Relaxed crystal structures

Hf3ZrP4 (P3m1), relaxed in r2SCAN:
{"group": "P3m1", "cell": {"a": 3.676, "c": 12.404}, "sites": [["Zr", "1b", "1/3", "2/3", 0.116], ["Hf", "1b", "1/3", "2/3", 0.3852], ["Hf", "1c", "2/3", "1/3", 0.6169], ["Hf", "1c", "2/3", "1/3", 0.883], ["P", "1a", 0, 0, 0.9973], ["P", "1a", 0, 0, 0.5011], ["P", "1b", "1/3", "2/3", 0.7495], ["P", "1c", "2/3", "1/3", 0.2534]]}

Zr8P7 (Fm-3m), relaxed in r2SCAN:
{"group": "Fm-3m", "cell": {"a": 10.513}, "sites": [["Zr", "24e", 0.2567, 0, 0], ["Zr", "8c", 0.25, 0.25, 0.25], ["P", "4b", 0.5, 0.5, 0.5], ["P", "24d", 0, 0.25, 0.25]]}

Zr8P7 (P4332), no spin, relaxed in r2SCAN:
{"group": "P4_332", "cell": {"a": 10.525}, "sites": [["Zr", "8c", 0.3761, 0.3761, 0.3761], ["Zr", "24e", 0.1372, 0.3732, 0.1218], ["P", "4a", 0.125, 0.125, 0.125], ["P", "12d", 0.125, 0.6276, 0.6224], ["P", "12d", 0.125, 0.3743, 0.8757]]}

Zr3P2Te (P63/mmc), relaxed in PBEsol:
{"group": "P6_3/mmc", "cell": {"a": 3.728, "c": 19.676}, "sites": [["Zr", "2a", 0, 0, 0], ["Zr", "4f", "1/3", "2/3", 0.1477], ["Te", "2b", 0, 0, 0.25], ["P", "4f", "1/3", "2/3", 0.5762]]}

Zr3P2Te (P63/mmc), relaxed in r2SCAN:
{"group": "P6_3/mmc", "cell": {"a": 3.794, "c": 19.688}, "sites": [["Zr", "2a", 0, 0, 0], ["Zr", "4f", "1/3", "2/3", 0.1469], ["Te", "2b", 0, 0, 0.25], ["P", "4f", "1/3", "2/3", 0.5766]]}

Zr2PTe (P63/mmc), no spin, relaxed in r2SCAN:
{"group": "P6_3/mmc", "cell": {"a": 3.781, "c": 14.286}, "sites": [["Zr", "4f", "1/3", "2/3", 0.1424], ["Te", "2a", 0, 0, 0], ["P", "2d", "1/3", "2/3", 0.75]]}

Zr2PTe (P63/mmc), no spin, relaxed in r2SCAN:
{"group": "P6_3/mmc", "cell": {"a": 3.901, "c": 13.121}, "sites": [["Zr", "4f", "1/3", "2/3", 0.0964], ["P", "2a", 0, 0, 0], ["Te", "2d", "1/3", "2/3", 0.75]]}

Zr3P2Te (R-3m), relaxed in PBEsol:
{"group": "R-3m", "cell": {"a": 3.779, "c": 57.637}, "sites": [["Zr", "6c", 0, 0, 0.356], ["Zr", "6c", 0, 0, 0.4255], ["Zr", "6c", 0, 0, 0.1938], ["Te", "6c", 0, 0, 0.2759], ["P", "3a", 0, 0, 0], ["P", "6c", 0, 0, 0.1153], ["P", "3b", 0, 0, 0.5]]}

Zr2CuP2 (P63/mmc), relaxed in PBEsol:
{"group": "P6_3/mmc", "cell": {"a": 3.782, "c": 12.934}, "sites": [["Zr", "4f", "1/3", "2/3", 0.1066], ["P", "2a", 0, 0, 0], ["P", "2d", "1/3", "2/3", 0.75], ["Cu", "2b", 0, 0, 0.25]]}

Zr2NbP3 (P63/mmc), relaxed in PBEsol:
{"group": "P6_3/mmc", "cell": {"a": 3.639, "c": 18.127}, "sites": [["Nb", "2a", 0, 0, 0], ["Zr", "4f", "1/3", "2/3", 0.1591], ["P", "2b", 0, 0, 0.25], ["P", "4f", "1/3", "2/3", 0.5772]]}

Zr3P2Te (R-3m), relaxed in r2SCAN:
{"group": "R-3m", "cell": {"a": 3.834, "c": 58.028}, "sites": [["Zr", "6c", 0, 0, 0.3558], ["Zr", "6c", 0, 0, 0.4257], ["Zr", "6c", 0, 0, 0.194], ["Te", "6c", 0, 0, 0.276], ["P", "3a", 0, 0, 0], ["P", "6c", 0, 0, 0.1152], ["P", "3b", 0, 0, 0.5]]}

Zr4P3Te (P-6m2), relaxed in PBEsol:
{"group": "P-6m2", "cell": {"a": 3.731, "c": 12.877}, "sites": [["Te", "1e", "2/3", "1/3", 0], ["Zr", "2h", "1/3", "2/3", 0.1572], ["P", "2g", 0, 0, 0.2626], ["Zr", "2i", "2/3", "1/3", 0.3715], ["P", "1d", "1/3", "2/3", 0.5]]}

Zr4P3Te (P63/mmc), relaxed in r2SCAN:
{"group": "P6_3/mmc", "cell": {"a": 3.802, "c": 25.545}, "sites": [["Zr", "4f", "1/3", "2/3", 0.0622], ["Zr", "4e", 0, 0, 0.1703], ["Te", "2c", "1/3", "2/3", 0.25], ["P", "2a", 0, 0, 0], ["P", "4f", "2/3", "1/3", 0.1177]]}
